Relaxed structures from a DFT study of Ge on Ga's site at the coherent twin boundary on (111) in GaP (F-43m); a rotation twin

They can include metastable forms, forms that only their symmetry keeps from distorting, and reference structures, such as a clean host or a free molecule. Many lattices were held, and may come from another functional. Learned potentials proposed many of the starting structures, and made any amorphous part.

A periodic cell with the fault and a point defect at one site (143 Ga, 1 Ge and 144 P atoms, charge +1), relaxed in r2SCAN:
288
Lattice="11.5961 -6.695 0 0 13.3901 0 0 0 37.8991" pbc="T T T"
P 0 13.389 2.349
P 9.662 -3.347 2.352
P 3.867 -0.001 2.352
P 7.731 -0.001 2.35
P 1.933 3.348 2.352
P 5.795 3.344 2.355
P 9.662 3.345 2.352
P 0 6.698 2.355
P 3.865 6.694 2.35
P 7.729 6.694 2.352
P 1.933 10.04 2.352
P 5.801 10.039 2.356
Ga 7.735 -4.467 3.139
Ga 1.934 -1.118 3.124
Ga 5.8 -1.118 3.134
Ga 9.663 -1.115 3.134
Ga 0 2.232 3.124
Ga 3.861 2.228 3.139
Ga 7.729 2.229 3.134
Ga 1.933 5.581 3.134
Ga 5.796 5.577 3.134
Ga 9.662 5.577 3.124
Ga 0 8.931 3.139
Ga 3.867 8.924 3.134
P 11.594 -4.457 5.501
P 5.8 -1.12 5.507
P 9.662 -1.114 5.507
P 3.859 2.227 5.519
P 7.725 2.227 5.507
P 11.594 2.236 5.52
P 1.931 5.582 5.507
P 5.792 5.575 5.508
P 9.655 5.574 5.502
P 3.867 8.923 5.507
P 7.734 8.921 5.52
P 1.938 12.269 5.501
Ga 7.734 -2.232 6.295
Ga 11.595 -2.224 6.289
Ga 1.918 1.107 6.27
Ga 5.795 1.109 6.295
Ga 9.658 1.117 6.295
Ga 3.859 4.463 6.295
Ga 7.721 4.457 6.289
Ga 11.595 4.478 6.27
Ga 1.934 7.813 6.295
Ga 5.797 7.804 6.295
Ga 9.675 7.802 6.27
Ga 3.872 11.152 6.289
P 7.735 -2.241 8.664
P 11.593 -2.223 8.659
P 1.917 1.106 8.67
P 5.786 1.11 8.664
P 9.663 1.123 8.664
P 3.855 4.454 8.664
P 7.717 4.455 8.659
P 11.593 4.475 8.67
P 1.927 7.818 8.664
P 5.804 7.806 8.664
P 9.672 7.802 8.67
P 3.872 11.151 8.659
Ga 9.675 -3.327 9.48
Ga 3.875 -0.026 9.479
Ga 7.728 -0.002 9.467
Ga 11.593 0.007 9.469
Ga 5.786 3.34 9.469
Ga 9.633 3.347 9.48
Ga 1.915 3.368 9.479
Ga 3.862 6.693 9.467
Ga 7.715 6.669 9.479
Ge 11.593 6.693 9.457
Ga 1.957 10.042 9.479
Ga 5.803 10.036 9.469
P 9.66 -3.341 11.847
P 3.87 -0.007 11.846
P 7.727 -0.003 11.84
P 11.592 -0.001 11.843
P 5.794 3.345 11.843
P 9.652 3.342 11.846
P 1.929 3.355 11.846
P 3.861 6.693 11.84
P 7.719 6.688 11.846
P 11.593 6.693 11.821
P 1.937 10.037 11.846
P 5.795 10.04 11.843
Ga 7.721 -2.229 12.642
Ga 11.593 -2.228 12.649
Ga 1.953 1.128 12.628
Ga 5.802 1.117 12.642
Ga 9.659 1.106 12.642
Ga 11.592 4.433 12.629
Ga 3.868 4.466 12.642
Ga 7.722 4.458 12.649
Ga 1.93 7.801 12.642
Ga 5.787 7.812 12.642
Ga 9.635 7.823 12.628
Ga 3.867 11.153 12.649
P 7.728 -2.232 15
P 11.593 -2.23 15.004
P 1.923 1.111 14.987
P 5.795 1.114 15
P 9.659 1.115 15
P 3.862 4.463 14.999
P 7.725 4.461 15.004
P 11.593 4.47 14.987
P 1.931 7.81 15
P 5.795 7.809 15
P 9.667 7.806 14.987
P 3.864 11.156 15.004
Ga 11.593 -4.462 15.79
Ga 5.796 -1.116 15.796
Ga 9.659 -1.116 15.795
Ga 3.861 2.23 15.785
Ga 7.727 2.229 15.796
Ga 11.593 2.233 15.785
Ga 1.931 5.579 15.795
Ga 5.793 5.579 15.796
Ga 9.658 5.577 15.79
Ga 3.862 8.924 15.796
Ga 7.729 8.925 15.786
Ga 1.932 12.272 15.79
P 7.732 -4.464 18.147
P 11.594 -4.464 18.149
P 1.93 -1.115 18.149
P 3.861 2.23 18.147
P 11.594 2.235 18.147
P 9.662 5.58 18.149
P 5.797 -1.115 18.155
P 9.661 -1.115 18.154
P 7.729 2.231 18.155
P 1.931 5.58 18.154
P 5.796 5.579 18.155
P 3.864 8.926 18.155
Ga 11.594 -6.695 18.944
Ga 5.798 -3.348 18.943
Ga 9.662 -3.348 18.943
Ga 3.863 0 18.943
Ga 7.729 0 18.948
Ga 11.594 0.002 18.943
Ga 1.93 3.347 18.943
Ga 5.794 3.347 18.943
Ga 9.662 3.348 18.943
Ga 3.863 6.695 18.947
Ga 7.729 6.695 18.943
Ga 1.931 10.043 18.943
P 5.799 -3.347 21.305
P 9.663 -3.346 21.305
P 0 0.001 21.305
P 3.865 0.002 21.305
P 7.731 0.002 21.308
P 1.932 3.349 21.305
P 5.797 3.348 21.305
P 9.663 3.349 21.305
P 0 6.698 21.305
P 3.865 6.696 21.308
P 7.731 6.697 21.305
P 1.932 10.044 21.305
Ga 9.663 -5.578 22.096
Ga 3.865 -2.23 22.095
Ga 7.731 -2.231 22.097
Ga 1.932 1.117 22.096
Ga 5.797 1.117 22.097
Ga 9.663 1.118 22.097
Ga 0 4.465 22.095
Ga 3.864 4.464 22.097
Ga 7.73 4.465 22.095
Ga 1.932 7.813 22.097
Ga 5.798 7.812 22.097
Ga 0 11.16 22.096
P 9.665 -5.577 24.459
P 3.867 -2.23 24.459
P 7.732 -2.23 24.46
P 1.934 1.118 24.459
P 5.799 1.118 24.46
P 9.665 1.118 24.46
P 0.002 4.466 24.459
P 3.867 4.465 24.46
P 7.732 4.465 24.459
P 1.934 7.813 24.46
P 5.8 7.813 24.46
P 0.002 11.161 24.459
Ga 7.733 -4.461 25.249
Ga 1.934 -1.114 25.248
Ga 5.799 -1.114 25.248
Ga 9.665 -1.114 25.248
Ga 0.001 2.234 25.247
Ga 3.866 2.234 25.249
Ga 7.732 2.234 25.248
Ga 1.934 5.581 25.248
Ga 5.799 5.582 25.248
Ga 9.665 5.581 25.248
Ga 0.001 8.93 25.249
Ga 3.867 8.929 25.248
P 7.734 -4.461 27.613
P 1.936 -1.113 27.612
P 5.801 -1.113 27.613
P 9.666 -1.113 27.613
P 0.003 2.234 27.612
P 3.868 2.234 27.613
P 7.734 2.234 27.613
P 1.936 5.582 27.612
P 5.801 5.582 27.613
P 9.666 5.582 27.612
P 0.003 8.93 27.613
P 3.868 8.929 27.612
Ga 5.801 -3.345 28.405
Ga 9.666 -3.345 28.405
Ga 0.003 0.003 28.405
Ga 3.868 0.002 28.405
Ga 7.734 0.003 28.405
Ga 1.935 3.35 28.405
Ga 5.801 3.35 28.405
Ga 9.666 3.35 28.405
Ga 0.003 6.698 28.405
Ga 3.868 6.698 28.405
Ga 7.734 6.697 28.405
Ga 1.936 10.045 28.405
P 5.801 -3.345 30.784
P 9.667 -3.345 30.784
P 0.004 0.002 30.784
P 3.869 0.002 30.784
P 7.734 0.002 30.784
P 1.936 3.35 30.784
P 5.802 3.35 30.784
P 9.667 3.35 30.784
P 0.004 6.697 30.784
P 3.869 6.697 30.784
P 7.734 6.697 30.784
P 1.936 10.045 30.784
Ga 7.734 -4.461 31.571
Ga 1.937 -1.114 31.572
Ga 5.802 -1.113 31.572
Ga 9.667 -1.114 31.572
Ga 0.004 2.234 31.572
Ga 3.869 2.234 31.571
Ga 7.735 2.234 31.572
Ga 1.936 5.581 31.572
Ga 5.802 5.582 31.572
Ga 9.667 5.581 31.572
Ga 0.004 8.929 31.571
Ga 3.869 8.929 31.572
P 7.733 -4.462 33.939
P 1.936 -1.115 33.94
P 5.801 -1.115 33.94
P 9.666 -1.115 33.94
P 0.003 2.233 33.94
P 3.868 2.233 33.939
P 7.734 2.233 33.94
P 1.935 5.58 33.94
P 5.801 5.58 33.94
P 9.666 5.58 33.94
P 0.003 8.928 33.939
P 3.868 8.928 33.94
Ga 9.666 -5.578 34.723
Ga 3.868 -2.231 34.725
Ga 7.734 -2.23 34.723
Ga 1.936 1.117 34.723
Ga 5.801 1.117 34.723
Ga 9.666 1.117 34.723
Ga 0.003 4.465 34.725
Ga 3.868 4.465 34.723
Ga 7.734 4.465 34.725
Ga 1.936 7.812 34.723
Ga 5.801 7.812 34.723
Ga 0.003 11.159 34.723
P 9.664 -5.579 37.094
P 3.868 -2.232 37.097
P 7.732 -2.232 37.094
P 1.935 1.116 37.094
P 5.8 1.116 37.094
P 9.665 1.116 37.094
P 0.001 4.464 37.097
P 3.867 4.463 37.095
P 7.731 4.463 37.097
P 1.934 7.811 37.094
P 5.799 7.811 37.095
P 0.001 11.158 37.094
Ga 5.801 -3.348 37.88
Ga 9.664 -3.347 37.877
Ga 0.002 0 37.874
Ga 3.868 0 37.877
Ga 7.732 0 37.877
Ga 1.935 3.348 37.877
Ga 5.798 3.347 37.88
Ga 9.665 3.347 37.877
Ga 0.002 6.697 37.88
Ga 3.867 6.695 37.877
Ga 7.732 6.695 37.877
Ga 1.934 10.042 37.877

A periodic cell with the fault and a point defect at one site (143 Ga, 1 Ge and 144 P atoms, charge +1), relaxed in r2SCAN:
288
Lattice="11.5961 -6.695 0 0 13.3901 0 0 0 37.8991" pbc="T T T"
P 11.595 -6.695 2.351
P 5.797 -3.347 2.353
P 9.661 -3.346 2.352
P 3.864 0 2.351
P 7.73 0 2.353
P 11.595 0.001 2.353
P 1.931 3.348 2.351
P 5.798 3.349 2.351
P 9.662 3.348 2.353
P 3.864 6.696 2.353
P 7.729 6.695 2.353
P 1.931 10.042 2.352
Ga 7.73 -4.463 3.136
Ga 11.594 -4.462 3.131
Ga 1.932 -1.116 3.131
Ga 5.797 -1.115 3.134
Ga 9.663 -1.115 3.136
Ga 3.865 2.233 3.131
Ga 7.729 2.232 3.136
Ga 11.595 2.233 3.136
Ga 1.932 5.58 3.134
Ga 5.796 5.58 3.136
Ga 9.662 5.58 3.135
Ga 3.865 8.928 3.136
P 11.592 -4.462 5.505
P 5.797 -1.116 5.508
P 9.663 -1.116 5.51
P 3.866 2.233 5.505
P 7.728 2.231 5.51
P 11.594 2.232 5.51
P 1.931 5.58 5.508
P 5.795 5.579 5.51
P 9.661 5.579 5.508
P 3.864 8.927 5.51
P 7.73 8.926 5.51
P 1.931 12.271 5.505
Ga 3.865 -2.23 6.29
Ga 7.73 -2.232 6.29
Ga 1.931 1.116 6.268
Ga 5.795 1.114 6.29
Ga 9.661 1.116 6.292
Ga 0 4.463 6.29
Ga 3.862 4.464 6.29
Ga 7.728 4.463 6.29
Ga 11.593 4.465 6.29
Ga 1.931 7.812 6.29
Ga 5.797 7.811 6.292
Ga 9.663 7.809 6.29
P 1.931 1.115 8.646
P 7.728 -2.232 8.662
P 11.594 -2.233 8.667
P 5.796 1.115 8.667
P 9.662 1.115 8.665
P 3.864 4.462 8.667
P 7.729 4.463 8.662
P 11.595 4.463 8.667
P 1.931 7.809 8.662
P 5.796 7.81 8.665
P 9.662 7.81 8.667
P 3.863 11.158 8.667
Ga 0.006 0.004 9.431
Ga 3.856 0.004 9.43
Ga 1.931 3.338 9.43
Ga 5.798 -3.348 9.453
Ga 9.659 -3.347 9.451
Ga 7.73 -0.002 9.453
Ga 5.799 3.348 9.451
Ga 9.66 3.347 9.453
Ga -0.001 6.696 9.453
Ga 3.863 6.696 9.453
Ga 7.728 6.693 9.453
Ga 1.931 10.039 9.451
P 5.789 -3.341 11.836
P 9.652 -3.343 11.834
P 0.013 0.006 11.845
P 3.849 0.007 11.844
P 7.719 0 11.835
P 1.931 3.328 11.844
P 5.807 3.352 11.834
P 9.669 3.353 11.835
P 0.002 6.683 11.835
P 3.861 6.682 11.836
P 7.739 6.696 11.835
P 1.931 10.028 11.834
Ga 9.649 -5.556 12.648
Ga 7.719 -2.228 12.639
Ga 11.568 -2.235 12.648
Ge 1.931 1.114 12.632
Ga 5.809 1.138 12.648
Ga 9.662 1.114 12.633
Ga 3.891 4.46 12.648
Ga 7.739 4.467 12.639
Ga 1.931 7.798 12.639
Ga 5.796 7.809 12.634
Ga 0.013 11.133 12.648
Ga 3.849 11.134 12.648
P 7.729 -2.233 14.999
P 11.594 -2.225 15.002
P 1.932 1.114 14.979
P 5.805 1.112 15.002
P 9.663 1.114 14.994
P 3.867 4.469 15.002
P 7.731 4.462 14.998
P 11.589 4.457 15.002
P 1.932 7.808 14.999
P 5.798 7.81 14.995
P 9.655 7.807 15.002
P 3.87 11.152 15.002
Ga 11.57 -4.45 15.784
Ga 5.802 -1.12 15.798
Ga 9.656 -1.113 15.796
Ga 3.891 2.245 15.784
Ga 7.738 2.233 15.796
Ga 11.595 2.222 15.796
Ga 1.932 5.582 15.798
Ga 5.804 5.583 15.796
Ga 9.658 5.575 15.798
Ga 3.865 8.916 15.796
Ga 7.723 8.929 15.796
Ga 1.932 12.243 15.785
P 1.932 -1.109 18.144
P 0.007 2.226 18.144
P 3.858 2.226 18.143
P 5.799 -1.118 18.156
P 9.664 -1.116 18.154
P 7.731 2.229 18.154
P 1.933 5.579 18.156
P 5.797 5.578 18.154
P 9.662 5.577 18.156
P -0.001 8.926 18.154
P 3.866 8.926 18.154
P 7.731 8.925 18.154
Ga 9.665 -3.349 18.941
Ga 3.868 -0.003 18.946
Ga 7.732 -0.001 18.949
Ga 1.933 3.349 18.946
Ga 5.797 3.345 18.941
Ga 9.663 3.345 18.949
Ga 0 6.695 18.949
Ga 3.866 6.695 18.949
Ga 7.729 6.694 18.949
Ga 11.593 6.692 18.946
Ga 1.933 10.043 18.941
Ga 5.799 10.041 18.949
P 5.799 -3.348 21.309
P 9.667 -3.35 21.303
P 0.001 0 21.306
P 3.865 0 21.305
P 7.732 -0.001 21.309
P 1.933 3.346 21.305
P 5.796 3.345 21.303
P 9.663 3.347 21.309
P 0 6.695 21.309
P 3.866 6.695 21.309
P 7.73 6.694 21.308
P 1.933 10.045 21.303
Ga 9.664 -5.58 22.099
Ga 3.866 -2.232 22.099
Ga 7.733 -2.233 22.098
Ga 1.933 1.115 22.1
Ga 5.798 1.115 22.099
Ga 9.664 1.115 22.101
Ga 0.001 4.462 22.099
Ga 3.865 4.463 22.099
Ga 7.729 4.462 22.098
Ga 1.933 7.813 22.098
Ga 5.798 7.81 22.101
Ga 0 11.158 22.099
P 9.665 -5.579 24.461
P 3.866 -2.231 24.461
P 7.733 -2.232 24.46
P 1.934 1.116 24.461
P 5.799 1.116 24.461
P 9.665 1.116 24.463
P 0.001 4.464 24.461
P 3.866 4.464 24.461
P 7.73 4.463 24.46
P 1.934 7.813 24.46
P 5.799 7.812 24.463
P 0.001 11.159 24.461
Ga 7.732 -4.463 25.252
Ga 1.934 -1.115 25.252
Ga 5.8 -1.115 25.25
Ga 9.665 -1.116 25.252
Ga 0.001 2.232 25.252
Ga 3.866 2.232 25.252
Ga 7.732 2.232 25.252
Ga 1.934 5.58 25.25
Ga 5.799 5.58 25.252
Ga 9.663 5.579 25.25
Ga 0.001 8.928 25.252
Ga 3.866 8.928 25.252
P 7.732 -4.462 27.614
P 1.934 -1.114 27.614
P 5.8 -1.115 27.613
P 9.665 -1.115 27.614
P 0.001 2.233 27.614
P 3.867 2.233 27.614
P 7.732 2.233 27.614
P 1.934 5.581 27.613
P 5.799 5.58 27.614
P 9.664 5.58 27.613
P 0.002 8.928 27.614
P 3.867 8.928 27.614
Ga 5.799 -3.346 28.408
Ga 9.665 -3.346 28.409
Ga 0.001 0.001 28.408
Ga 3.867 0.001 28.408
Ga 7.732 0.001 28.408
Ga 1.934 3.349 28.408
Ga 5.799 3.349 28.409
Ga 9.664 3.349 28.408
Ga 0.001 6.696 28.408
Ga 3.866 6.696 28.408
Ga 7.732 6.696 28.408
Ga 1.934 10.044 28.409
P 5.799 -3.346 30.786
P 9.664 -3.346 30.786
P 0.001 0.002 30.786
P 3.866 0.002 30.786
P 7.732 0.001 30.786
P 1.934 3.349 30.786
P 5.799 3.349 30.786
P 9.664 3.349 30.785
P 0.001 6.697 30.786
P 3.866 6.697 30.786
P 7.732 6.697 30.786
P 1.934 10.044 30.786
Ga 7.732 -4.462 31.575
Ga 1.934 -1.114 31.575
Ga 5.799 -1.114 31.575
Ga 9.664 -1.114 31.575
Ga 0.001 2.233 31.575
Ga 3.866 2.233 31.575
Ga 7.732 2.233 31.575
Ga 1.934 5.581 31.575
Ga 5.799 5.581 31.575
Ga 9.664 5.581 31.575
Ga 0.001 8.929 31.575
Ga 3.866 8.928 31.575
P 7.731 -4.462 33.941
P 1.933 -1.114 33.941
P 5.798 -1.114 33.941
P 9.664 -1.114 33.941
P 0 2.233 33.941
P 3.866 2.233 33.941
P 7.731 2.233 33.941
P 1.933 5.581 33.941
P 5.798 5.581 33.941
P 9.664 5.581 33.941
P 0 8.928 33.941
P 3.866 8.928 33.941
Ga 9.663 -5.577 34.727
Ga 3.865 -2.23 34.727
Ga 7.731 -2.23 34.726
Ga 1.933 1.118 34.726
Ga 5.798 1.117 34.726
Ga 9.663 1.118 34.727
Ga 0 4.465 34.727
Ga 3.865 4.465 34.726
Ga 7.731 4.465 34.726
Ga 1.933 7.812 34.726
Ga 5.798 7.812 34.727
Ga 0 11.159 34.727
P 9.662 -5.578 37.096
P 3.865 -2.231 37.096
P 7.73 -2.23 37.096
P 1.932 1.117 37.096
P 5.798 1.117 37.096
P 9.663 1.117 37.096
P -0.001 4.465 37.096
P 3.865 4.465 37.096
P 7.731 4.465 37.096
P 1.932 7.812 37.096
P 5.798 7.812 37.096
P -0.001 11.159 37.096
Ga 5.798 -3.347 37.88
Ga 9.662 -3.346 37.88
Ga -0.001 0.001 37.879
Ga 3.865 0.001 37.879
Ga 7.73 0.001 37.88
Ga 1.932 3.349 37.879
Ga 5.798 3.349 37.879
Ga 9.663 3.349 37.881
Ga -0.001 6.697 37.88
Ga 3.865 6.696 37.881
Ga 7.73 6.696 37.881
Ga 1.932 10.043 37.88

A periodic cell with the fault and a point defect at one site (143 Ga, 1 Ge and 144 P atoms, charge +1), relaxed in r2SCAN:
288
Lattice="11.5961 -6.695 0 0 13.3901 0 0 0 37.8991" pbc="T T T"
P 3.871 -0.004 2.346
P 1.932 3.356 2.346
P 11.588 6.691 2.346
P 9.668 -3.351 2.364
P 5.801 -3.35 2.352
P 7.734 -0.002 2.352
P 5.792 3.345 2.364
P 9.659 3.346 2.352
P -0.001 6.7 2.352
P 3.864 6.7 2.352
P 7.726 6.693 2.352
P 1.932 10.049 2.364
Ga 1.932 -1.099 3.115
Ga 5.805 -1.12 3.134
Ga 9.667 -1.114 3.139
Ga 0.013 2.224 3.115
Ga 3.851 2.224 3.115
Ga 7.729 2.227 3.139
Ga 11.592 2.236 3.139
Ga 1.932 5.589 3.134
Ga 5.792 5.581 3.139
Ga 9.654 5.575 3.134
Ga 3.868 8.931 3.139
Ga 7.731 8.922 3.139
P 7.739 -4.465 5.509
P 1.932 -1.099 5.517
P 5.807 -1.121 5.505
P 9.67 -1.121 5.509
P 0.012 2.226 5.517
P 3.851 2.225 5.517
P 7.72 2.23 5.509
P 1.932 5.592 5.505
P 5.79 5.574 5.509
P 9.652 5.575 5.505
P 0.001 8.937 5.509
P 3.863 8.937 5.509
Ga 3.891 -2.229 6.319
Ga 7.74 -2.236 6.308
Ge 1.932 1.117 6.305
Ga 5.81 1.093 6.318
Ga 9.662 1.118 6.307
Ga 0.014 4.488 6.319
Ga 3.85 4.488 6.318
Ga 7.72 4.459 6.308
Ga 11.568 4.466 6.318
Ga 1.932 7.824 6.308
Ga 5.797 7.812 6.307
Ga 9.65 7.789 6.319
P 9.655 -5.575 8.672
P 7.73 -2.23 8.668
P 11.589 -2.225 8.673
P 1.931 1.118 8.653
P 5.804 1.12 8.672
P 9.662 1.118 8.668
P 3.87 4.471 8.672
P 7.729 4.465 8.668
P 11.593 4.457 8.672
P 1.931 7.813 8.668
P 5.797 7.813 8.668
P 3.866 11.153 8.672
Ga 5.804 -3.35 9.473
Ga 9.658 -3.343 9.474
Ga 3.89 -0.013 9.461
Ga 7.737 -0.002 9.473
Ga 9.655 3.345 9.473
Ga 1.932 3.379 9.461
Ga 5.801 3.352 9.473
Ga -0.001 6.705 9.473
Ga 3.864 6.706 9.473
Ga 7.722 6.693 9.473
Ga 11.569 6.682 9.461
Ga 1.932 10.039 9.474
P 5.797 -3.346 11.843
P 9.661 -3.345 11.842
P 0.004 0.005 11.832
P 3.86 0.005 11.832
P 7.73 0.002 11.843
P 1.932 3.344 11.832
P 5.798 3.35 11.842
P 9.662 3.349 11.843
P -0.001 6.697 11.843
P 3.864 6.697 11.843
P 7.729 6.697 11.843
P 1.932 10.043 11.842
Ga 9.662 -5.577 12.634
Ga 3.864 -2.23 12.634
Ga 7.729 -2.229 12.64
Ga 11.595 -2.23 12.634
Ga 1.932 1.118 12.638
Ga 5.797 1.118 12.634
Ga 9.662 1.118 12.639
Ga 3.865 4.465 12.634
Ga 7.731 4.466 12.639
Ga 1.932 7.812 12.64
Ga 5.797 7.813 12.639
Ga -0.001 11.16 12.634
P 9.665 -5.579 14.993
P 3.865 -2.228 14.993
P 7.731 -2.231 14.998
P 1.932 1.117 14.995
P 5.796 1.116 14.993
P 9.663 1.117 14.998
P 0.001 4.464 14.994
P 3.863 4.464 14.993
P 7.73 4.464 14.997
P 1.932 7.813 14.998
P 5.798 7.813 14.997
P -0.001 11.162 14.993
Ga 7.732 -4.463 15.788
Ga 1.932 -1.115 15.788
Ga 5.798 -1.114 15.788
Ga 9.664 -1.115 15.788
Ga -0.001 2.234 15.788
Ga 3.865 2.233 15.788
Ga 7.729 2.232 15.788
Ga 1.932 5.581 15.789
Ga 5.796 5.58 15.788
Ga 9.662 5.58 15.789
Ga -0.001 8.93 15.788
Ga 3.865 8.929 15.788
P 7.732 -4.463 18.15
P 1.933 -1.115 18.149
P 9.665 -1.116 18.15
P 0.001 2.232 18.149
P 3.865 2.232 18.149
P 7.73 2.232 18.15
P 5.798 5.58 18.149
P 0 8.928 18.15
P 3.866 8.928 18.15
P 5.798 -1.115 18.15
P 1.933 5.58 18.15
P 9.664 5.58 18.15
Ga 5.799 -3.347 18.941
Ga 9.664 -3.347 18.941
Ga 0 0.001 18.941
Ga 3.866 0.001 18.941
Ga 7.731 0 18.94
Ga 1.933 3.348 18.941
Ga 5.798 3.348 18.941
Ga 9.663 3.348 18.941
Ga 0 6.696 18.941
Ga 3.866 6.696 18.94
Ga 7.731 6.695 18.94
Ga 1.933 10.044 18.941
P 5.799 -3.348 21.304
P 9.664 -3.348 21.304
P 0.001 -0.001 21.304
P 3.866 -0.001 21.304
P 7.732 -0.001 21.304
P 1.933 3.347 21.304
P 5.799 3.347 21.305
P 9.664 3.347 21.304
P 0.001 6.695 21.304
P 3.866 6.694 21.304
P 7.731 6.694 21.304
P 1.933 10.042 21.304
Ga 9.664 -5.58 22.093
Ga 3.866 -2.233 22.093
Ga 7.732 -2.233 22.094
Ga 1.933 1.115 22.094
Ga 5.799 1.115 22.093
Ga 9.664 1.115 22.093
Ga 0.001 4.462 22.093
Ga 3.866 4.463 22.093
Ga 7.731 4.462 22.094
Ga 1.933 7.81 22.094
Ga 5.799 7.81 22.093
Ga 0 11.157 22.093
P 9.665 -5.581 24.459
P 3.867 -2.233 24.459
P 7.732 -2.233 24.459
P 1.934 1.114 24.459
P 5.799 1.114 24.459
P 9.665 1.114 24.459
P 0.001 4.462 24.459
P 3.867 4.462 24.459
P 7.732 4.462 24.459
P 1.934 7.809 24.459
P 5.799 7.809 24.459
P 0.001 11.157 24.459
Ga 7.732 -4.465 25.246
Ga 1.934 -1.118 25.246
Ga 5.799 -1.117 25.246
Ga 9.665 -1.118 25.246
Ga 0.001 2.23 25.246
Ga 3.866 2.23 25.246
Ga 7.732 2.23 25.246
Ga 1.934 5.577 25.246
Ga 5.799 5.578 25.246
Ga 9.664 5.577 25.246
Ga 0.001 8.925 25.246
Ga 3.867 8.925 25.246
P 5.799 -1.118 27.613
P 9.665 -1.118 27.612
P 0.002 2.229 27.613
P 3.866 2.229 27.613
P 7.732 2.229 27.612
P 1.934 5.577 27.612
P 5.799 5.577 27.612
P 9.665 5.577 27.612
P 0.001 8.924 27.612
P 3.867 8.924 27.612
P 7.732 8.924 27.612
P 1.934 12.272 27.613
Ga 9.665 -3.35 28.403
Ga 3.867 -0.003 28.404
Ga 7.732 -0.003 28.404
Ga 1.934 3.345 28.404
Ga 5.799 3.345 28.403
Ga 9.665 3.345 28.403
Ga 0.001 6.692 28.403
Ga 3.866 6.692 28.403
Ga 7.732 6.692 28.404
Ga 1.934 10.04 28.403
Ga 5.799 10.04 28.403
Ga 0.001 13.387 28.404
P 9.664 -3.35 30.784
P 3.867 -0.003 30.785
P 7.732 -0.003 30.785
P 1.934 3.346 30.785
P 5.799 3.345 30.784
P 9.664 3.345 30.785
P 0.001 6.692 30.785
P 3.866 6.692 30.785
P 7.732 6.693 30.785
P 1.934 10.04 30.784
P 5.799 10.04 30.785
P 0 13.387 30.785
Ga 5.8 -1.118 31.572
Ga 9.664 -1.118 31.57
Ga 0.001 2.229 31.57
Ga 3.867 2.229 31.57
Ga 7.732 2.229 31.57
Ga 1.934 5.577 31.572
Ga 5.799 5.577 31.57
Ga 9.664 5.576 31.572
Ga 0.001 8.924 31.57
Ga 3.866 8.924 31.57
Ga 7.732 8.924 31.57
Ga 1.934 12.271 31.57
P 5.799 -1.119 33.942
P 9.663 -1.118 33.94
P 0 2.23 33.94
P 3.866 2.23 33.94
P 7.731 2.23 33.94
P 1.933 5.579 33.942
P 5.798 5.577 33.94
P 9.662 5.576 33.942
P 0 8.924 33.94
P 3.866 8.924 33.94
P 7.731 8.925 33.94
P 1.933 12.272 33.94
Ga 7.733 -2.235 34.725
Ga 1.933 1.114 34.719
Ga 5.799 1.114 34.722
Ga 9.663 1.114 34.722
Ga 0 4.462 34.722
Ga 3.866 4.462 34.722
Ga 7.729 4.46 34.725
Ga 1.933 7.811 34.725
Ga 5.798 7.809 34.722
Ga 9.663 7.809 34.722
Ga 0 11.155 34.722
Ga 3.865 11.156 34.722
P 7.734 -2.235 37.1
P 11.595 -2.231 37.096
P 1.932 1.115 37.092
P 5.8 1.114 37.095
P 9.663 1.115 37.094
P 3.866 4.464 37.096
P 7.726 4.46 37.099
P 11.594 4.461 37.096
P 1.932 7.814 37.1
P 5.798 7.81 37.094
P 9.661 7.809 37.096
P 3.866 11.156 37.096
Ga 9.668 -3.351 37.883
Ga 5.8 -3.35 37.877
Ga 3.866 -0.002 37.868
Ga 7.733 -0.003 37.878
Ga 1.932 3.348 37.868
Ga 5.793 3.344 37.883
Ga 9.661 3.345 37.878
Ga 0 6.697 37.877
Ga 3.865 6.697 37.878
Ga 7.728 6.693 37.878
Ga 11.594 6.693 37.868
Ga 1.932 10.047 37.883
